Relaxed surfaces of Ca5Al2Sb6 (Pbam)

Miller indices refer to the conventional cell with roughly a = 12.1 Å, b = 14.1 Å, c = 4.5 Å. A slab's termination, or an adsorbate's site, needn't be the most stable one. Unless it was free, the lattice is the bulk crystal's, which may come from another functional.

A (110) slab (8 Al, 20 Ca and 24 Sb atoms), relaxed in r2SCAN:
52
Lattice="4.472 0 0 0 18.5766 0 0 0 32.6075" pbc="T T F"
Sb 2.236 12.264 7.875
Al 2.236 0.533 8.038
Sb 2.236 3.116 8.106
Sb 0 17.71 8.411
Ca 0 10.006 8.55
Ca 0 5.461 8.673
Ca 0 14.414 8.872
Sb 2.236 7.708 9.216
Ca 0 1.986 10.256
Al 2.236 12.238 10.557
Sb 2.236 14.904 11.213
Ca 0 7.894 11.589
Sb 0 11.059 11.614
Ca 0 17.157 11.625
Sb 0 4.694 11.9
Sb 2.236 0.792 12.32
Al 2.236 3.423 12.782
Ca 0 13.784 13.136
Sb 2.236 8.089 13.989
Ca 0 1.243 14.568
Ca 0 5.985 14.819
Ca 0 10.277 14.792
Sb 0 16.51 14.828
Sb 2.236 12.711 15.196
Sb 2.236 3.764 15.588
Al 2.236 15.426 15.946
Al 2.236 8.213 16.661
Sb 2.236 1.299 17.019
Sb 2.236 10.929 17.411
Sb 0 7.13 17.78
Ca 0 13.363 17.816
Ca 0 17.655 17.789
Ca 0 3.82 18.039
Sb 2.236 15.551 18.618
Ca 0 9.856 19.471
Al 2.236 1.64 19.826
Sb 2.236 4.271 20.287
Sb 0 0.369 20.708
Ca 0 6.483 20.982
Sb 0 12.581 20.994
Ca 0 15.746 21.019
Sb 2.236 8.736 21.394
Al 2.236 11.402 22.051
Ca 0 3.077 22.352
Sb 2.236 15.932 23.391
Ca 0 9.226 23.735
Ca 0 18.179 23.934
Ca 0 13.633 24.057
Sb 0 5.929 24.196
Sb 2.236 1.947 24.502
Al 2.236 4.53 24.569
Sb 2.236 11.376 24.733

A (041) slab (16 Al, 40 Ca and 48 Sb atoms), relaxed in r2SCAN:
104
Lattice="12.0988 0 0 0 22.7749 0 0 0 25.2286" pbc="T T F"
Sb 7.927 2.444 7.575
Sb 10.221 13.832 7.575
Al 8.047 5.008 8.026
Al 10.101 16.396 8.026
Sb 1.966 11.208 8.078
Sb 6.295 11.213 8.081
Sb 4.083 22.596 8.078
Sb 11.854 22.6 8.081
Ca 4.85 2.842 8.33
Ca 1.2 14.23 8.33
Ca 11.04 2.889 8.376
Ca 7.109 14.277 8.376
Sb 10.227 6.223 8.622
Ca 8.052 8.591 8.567
Ca 0.131 8.686 8.612
Sb 7.921 17.611 8.622
Ca 10.096 19.978 8.567
Ca 5.918 20.074 8.612
Sb 5.713 6.234 8.674
Sb 0.336 17.621 8.674
Ca 4.15 9.136 9.027
Ca 1.9 20.523 9.027
Sb 1.954 3.584 9.158
Sb 4.095 14.972 9.158
Al 1.908 0.936 9.352
Al 4.141 12.323 9.352
Al 8.096 1.73 10.202
Al 10.052 13.118 10.202
Sb 10.163 10.383 10.296
Sb 7.985 21.771 10.296
Sb 1.923 7.789 10.986
Sb 4.127 19.176 10.986
Sb 6.306 7.771 11.071
Ca 1.176 10.944 11.137
Sb 11.842 19.159 11.071
Ca 4.874 22.331 11.137
Ca 0.052 5.159 11.151
Ca 7.131 11.036 11.159
Ca 5.997 16.547 11.151
Ca 11.017 22.424 11.159
Ca 8.217 5.147 11.281
Ca 3.839 5.202 11.254
Ca 9.931 16.534 11.281
Ca 2.211 16.589 11.254
Sb 5.79 2.635 11.463
Sb 10.198 2.685 11.543
Sb 0.26 14.022 11.463
Sb 7.95 14.073 11.543
Sb 1.912 0.091 12.045
Sb 4.138 11.478 12.045
Al 4.007 8.801 12.364
Al 2.043 20.189 12.364
Al 10.056 9.498 12.865
Al 8.092 20.886 12.865
Sb 10.187 6.821 13.183
Sb 7.961 18.209 13.183
Sb 1.901 4.227 13.685
Sb 4.149 15.614 13.685
Sb 6.309 4.277 13.766
Sb 11.839 15.665 13.766
Ca 3.882 1.766 13.948
Ca 2.168 13.153 13.948
Ca 8.26 1.71 13.974
Ca 9.888 13.098 13.974
Ca 12.046 1.753 14.077
Ca 1.082 7.263 14.069
Ca 7.225 7.356 14.091
Ca 6.102 13.14 14.077
Ca 4.968 18.651 14.069
Ca 10.923 18.743 14.091
Sb 0.257 10.528 14.157
Sb 7.972 10.511 14.243
Sb 5.793 21.916 14.157
Sb 10.176 21.898 14.243
Sb 4.113 7.916 14.933
Sb 1.936 19.304 14.933
Al 4.003 5.182 15.027
Al 2.047 16.569 15.027
Al 10.191 5.976 15.877
Al 7.957 17.364 15.877
Sb 10.145 3.328 16.071
Sb 8.004 14.715 16.071
Ca 10.199 9.164 16.202
Ca 7.949 20.551 16.202
Sb 1.872 0.689 16.606
Sb 6.385 0.678 16.554
Ca 6.181 9.613 16.616
Sb 4.178 12.076 16.606
Sb 11.763 12.066 16.554
Ca 11.968 21.001 16.616
Ca 2.003 9.709 16.661
Ca 4.047 21.096 16.661
Ca 1.059 4.023 16.853
Ca 7.249 4.07 16.898
Ca 4.99 15.41 16.853
Ca 10.899 15.457 16.898
Sb 0.245 7.087 17.147
Sb 5.804 18.474 17.147
Al 4.051 1.904 17.203
Sb 8.015 7.091 17.15
Al 1.998 13.291 17.203
Sb 10.133 18.479 17.15
Sb 4.171 4.468 17.653
Sb 1.878 15.855 17.653

A (010) slab (8 Al, 20 Ca and 24 Sb atoms), relaxed in r2SCAN:
52
Lattice="8.9441 0 0 0 12.0988 0 0 0 29.1163" pbc="T T F"
Ca 0 5.97 7.858
Ca 0 1.934 8.22
Ca 4.472 2.019 8.242
Sb 2.205 4.132 8.843
Sb 6.739 4.132 8.843
Sb 2.247 11.978 8.815
Sb 6.697 11.978 8.815
Sb 4.472 8.011 9.971
Sb 0 7.989 10.11
Al 2.201 1.932 10.573
Al 6.743 1.932 10.573
Ca 4.472 5.025 10.859
Ca 0 11.049 10.909
Ca 4.472 11.039 10.9
Ca 0 4.896 11.115
Al 2.294 8.165 11.554
Al 6.65 8.165 11.554
Sb 4.472 2.076 12.069
Sb 0 1.979 12.17
Sb 2.263 5.817 13.164
Sb 6.681 5.817 13.164
Sb 2.232 10.261 13.202
Sb 6.712 10.261 13.202
Ca 4.472 8.176 14.245
Ca 0 8.165 14.288
Ca 4.472 0.037 14.512
Ca 0 12.062 14.604
Ca 4.472 3.934 14.828
Ca 0 3.923 14.871
Sb 2.24 1.837 15.915
Sb 6.704 1.837 15.915
Sb 2.209 6.282 15.953
Sb 6.736 6.282 15.953
Sb 4.472 10.119 16.947
Sb 0 10.023 17.047
Al 2.178 3.934 17.563
Al 6.766 3.934 17.563
Ca 4.472 7.202 18.001
Ca 0 1.059 18.216
Ca 4.472 1.05 18.208
Ca 0 7.074 18.257
Al 2.271 10.167 18.543
Al 6.673 10.167 18.543
Sb 4.472 4.11 19.006
Sb 0 4.088 19.146
Sb 2.225 0.12 20.301
Sb 6.719 0.12 20.301
Sb 2.267 7.967 20.274
Sb 6.677 7.967 20.274
Ca 0 10.08 20.874
Ca 4.472 10.165 20.896
Ca 4.472 6.129 21.259

A (120) slab (16 Al, 40 Ca and 48 Sb atoms), relaxed in r2SCAN:
104
Lattice="8.9441 0 0 0 28.0042 0 0 0 27.2003" pbc="T T F"
Sb 4.472 8.532 7.495
Ca 0 0.128 7.755
Sb 0 7.731 8.04
Ca 0 22.205 8.304
Ca 4.472 22.209 8.298
Sb 2.233 13.134 8.461
Sb 6.711 13.134 8.461
Sb 0 25.13 8.53
Sb 4.472 25.146 8.471
Ca 4.472 15.231 9.048
Sb 2.964 5.839 9.089
Sb 5.98 5.839 9.089
Al 2.316 8.476 9.141
Al 6.628 8.476 9.141
Ca 0 15.234 9.06
Sb 2.153 1.124 9.552
Sb 6.791 1.124 9.552
Ca 0 3.656 9.804
Ca 0 11.176 9.762
Ca 4.472 11.203 9.764
Al 2.279 24.31 9.875
Al 6.665 24.31 9.875
Ca 4.472 3.193 9.973
Sb 2.229 21.511 10.209
Sb 6.715 21.511 10.209
Sb 2.231 16.928 10.623
Sb 6.713 16.928 10.623
Ca 4.472 19.128 10.632
Ca 0 19.152 10.764
Ca 4.472 27.314 10.774
Al 2.245 14.032 10.998
Al 6.699 14.032 10.998
Ca 0 27.254 11.096
Ca 0 7.265 11.438
Sb 2.256 9.575 11.536
Sb 6.688 9.575 11.536
Ca 4.472 7.256 11.622
Sb 2.222 4.762 11.878
Sb 6.722 4.762 11.878
Al 2.152 2.029 12.112
Al 6.792 2.029 12.112
Sb 0 13.403 12.351
Sb 4.472 13.425 12.4
Ca 4.472 22.812 12.448
Sb 2.257 25.38 12.366
Sb 6.687 25.38 12.366
Ca 0 22.758 12.549
Ca 0 16.471 13.05
Ca 4.472 16.484 13.014
Sb 4.472 1.216 13.34
Sb 0 1.199 13.536
Ca 0 10.434 13.582
Ca 4.472 10.475 13.619
Sb 4.472 19.71 13.664
Sb 0 19.692 13.86
Ca 0 4.424 14.186
Ca 4.472 4.437 14.151
Ca 4.472 26.155 14.651
Sb 0 7.483 14.8
Sb 4.472 7.506 14.849
Sb 2.215 23.533 14.834
Sb 6.73 23.533 14.834
Ca 0 26.1 14.752
Al 2.32 18.88 15.089
Al 6.624 18.88 15.089
Sb 2.25 16.147 15.322
Sb 6.694 16.147 15.322
Ca 0 13.652 15.579
Sb 2.216 11.334 15.664
Sb 6.728 11.334 15.664
Ca 4.472 13.644 15.762
Ca 4.472 21.659 16.104
Al 2.227 6.877 16.203
Al 6.717 6.877 16.203
Ca 4.472 1.757 16.436
Ca 0 21.599 16.426
Ca 0 1.781 16.568
Sb 2.241 3.98 16.577
Sb 6.703 3.98 16.577
Sb 2.243 27.402 16.991
Sb 6.701 27.402 16.991
Ca 0 17.715 17.227
Al 2.193 24.603 17.325
Al 6.751 24.603 17.325
Ca 0 9.705 17.436
Ca 4.472 9.732 17.438
Ca 4.472 17.252 17.396
Sb 2.319 19.785 17.648
Sb 6.625 19.785 17.648
Ca 4.472 5.674 18.14
Al 2.156 12.432 18.06
Al 6.788 12.432 18.06
Sb 1.508 15.07 18.111
Sb 7.436 15.07 18.111
Ca 0 5.677 18.152
Sb 2.239 7.775 18.74
Sb 6.705 7.775 18.74
Sb 0 23.767 18.729
Sb 4.472 23.783 18.671
Ca 0 26.704 18.902
Ca 4.472 26.707 18.896
Sb 4.472 13.178 19.161
Ca 4.472 20.78 19.445
Sb 0 12.376 19.705

A (120) slab (16 Al, 40 Ca and 48 Sb atoms), relaxed in r2SCAN:
104
Lattice="8.9441 0 0 0 28.0042 0 0 0 27.2003" pbc="T T F"
Sb 4.472 8.607 7.499
Ca 0 0.097 7.686
Sb 0 7.776 8.008
Ca 0 22.179 8.323
Ca 4.472 22.178 8.313
Sb 4.472 25.117 8.384
Sb 2.233 13.167 8.509
Sb 6.711 13.167 8.509
Sb 0 25.107 8.452
Sb 2.957 5.849 9.06
Sb 5.987 5.849 9.06
Al 2.315 8.504 9.134
Al 6.629 8.504 9.134
Ca 0 15.26 9.102
Ca 4.472 15.256 9.088
Sb 2.157 1.118 9.474
Sb 6.787 1.118 9.474
Ca 0 3.576 9.793
Ca 0 11.228 9.788
Ca 4.472 11.239 9.777
Al 2.284 24.329 9.835
Al 6.66 24.329 9.835
Ca 4.472 3.179 9.9
Sb 2.23 21.52 10.236
Sb 6.714 21.52 10.236
Sb 2.231 16.94 10.688
Sb 6.713 16.94 10.688
Ca 4.472 19.153 10.698
Ca 4.472 27.279 10.705
Ca 0 19.177 10.822
Al 2.245 14.056 11.048
Al 6.699 14.056 11.048
Ca 0 27.221 11.029
Ca 0 7.268 11.415
Sb 2.251 9.579 11.537
Sb 6.693 9.579 11.537
Ca 4.472 7.271 11.593
Sb 2.228 4.764 11.814
Sb 6.716 4.764 11.814
Al 2.162 2.008 12.038
Al 6.782 2.008 12.038
Sb 2.264 25.392 12.308
Sb 6.68 25.392 12.308
Sb 0 13.412 12.393
Sb 4.472 13.432 12.443
Ca 4.472 22.844 12.495
Ca 0 22.801 12.585
Ca 0 16.482 13.096
Ca 4.472 16.49 13.064
Sb 4.472 1.209 13.277
Sb 0 1.205 13.458
Ca 0 10.435 13.585
Ca 4.472 10.474 13.616
Sb 4.472 19.704 13.742
Sb 0 19.7 13.923
Ca 0 4.419 14.136
Ca 4.472 4.427 14.104
Ca 4.472 26.111 14.615
Ca 0 26.068 14.705
Sb 0 7.477 14.757
Sb 4.472 7.496 14.807
Sb 2.208 23.521 14.892
Sb 6.736 23.521 14.892
Al 2.31 18.901 15.162
Al 6.635 18.901 15.162
Sb 2.244 16.144 15.386
Sb 6.7 16.144 15.386
Ca 0 13.637 15.607
Sb 2.221 11.329 15.664
Sb 6.723 11.329 15.664
Ca 4.472 13.641 15.785
Al 2.227 6.852 16.152
Al 6.717 6.852 16.152
Ca 4.472 21.691 16.171
Ca 4.472 1.731 16.378
Ca 0 1.755 16.502
Sb 2.241 3.969 16.512
Sb 6.703 3.969 16.512
Ca 0 21.633 16.496
Sb 2.242 27.393 16.964
Sb 6.702 27.393 16.964
Ca 0 17.73 17.3
Ca 0 9.67 17.424
Ca 4.472 9.681 17.412
Ca 4.472 17.332 17.408
Al 2.188 24.583 17.365
Al 6.756 24.583 17.365
Sb 2.315 19.791 17.726
Sb 6.629 19.791 17.726
Ca 4.472 5.649 18.098
Ca 0 5.652 18.112
Al 2.157 12.404 18.066
Al 6.787 12.404 18.066
Sb 1.515 15.059 18.141
Sb 7.429 15.059 18.141
Sb 2.239 7.742 18.691
Sb 6.705 7.742 18.691
Sb 4.472 23.806 18.748
Sb 0 23.795 18.816
Ca 0 26.735 18.887
Ca 4.472 26.734 18.877
Sb 4.472 13.132 19.192
Ca 4.472 20.811 19.514
Sb 0 12.302 19.701
